Relaxed crystal structures

CuSi64 (R-3m), relaxed in r2SCAN:
{"group": "R-3m", "cell": {"a": 15.425, "c": 18.892}, "sites": [["Cu", "3a", 0, 0, 0], ["Si", "6c", 0, 0, 0.186], ["Si", "6c", 0, 0, 0.3113], ["Si", "18h", 0.0831, 0.9169, 0.3538], ["Si", "18h", 0.083, 0.917, 0.4787], ["Si", "18h", 0.0839, 0.9161, 0.8535], ["Si", "18h", 0.0867, 0.9133, 0.9783], ["Si", "18h", 0.1649, 0.8351, 0.6434], ["Si", "18h", 0.1665, 0.8335, 0.5189], ["Si", "36i", 0.0003, 0.2505, 0.8119], ["Si", "36i", 0.0004, 0.2501, 0.3128]]}

Ni2Si3 (P63/mmc), relaxed in r2SCAN:
{"group": "P6_3/mmc", "cell": {"a": 3.656, "c": 11.077}, "sites": [["Ni", "4f", "1/3", "2/3", 0.1431], ["Si", "2b", 0, 0, 0.25], ["Si", "4f", "1/3", "2/3", 0.5643]]}

La2AgSi3 (Fmmm), relaxed in r2SCAN:
{"group": "Fmmm", "cell": {"a": 8.413, "b": 8.891, "c": 14.522}, "sites": [["La", "8f", 0.25, 0.25, 0.25], ["La", "8h", 0, 0.2428, 0], ["Ag", "8i", 0, 0, 0.3346], ["Si", "8i", 0, 0, 0.1637], ["Si", "16n", 0.2448, 0, 0.0816]]}

NbSi (Pnma), relaxed in r2SCAN:
{"group": "Pnma", "cell": {"a": 6.513, "b": 3.757, "c": 5.023}, "sites": [["Nb", "4c", 0.1782, 0.25, 0.1281], ["Si", "4c", 0.0435, 0.25, 0.6393]]}

Y2CuSi3 (Fmmm), relaxed in r2SCAN:
{"group": "Fmmm", "cell": {"a": 8.17, "b": 7.956, "c": 13.785}, "sites": [["Y", "8f", 0.25, 0.25, 0.25], ["Y", "8g", 0.2438, 0, 0], ["Cu", "8i", 0, 0, 0.3334], ["Si", "8i", 0, 0, 0.1693], ["Si", "16m", 0, 0.2439, 0.4154]]}
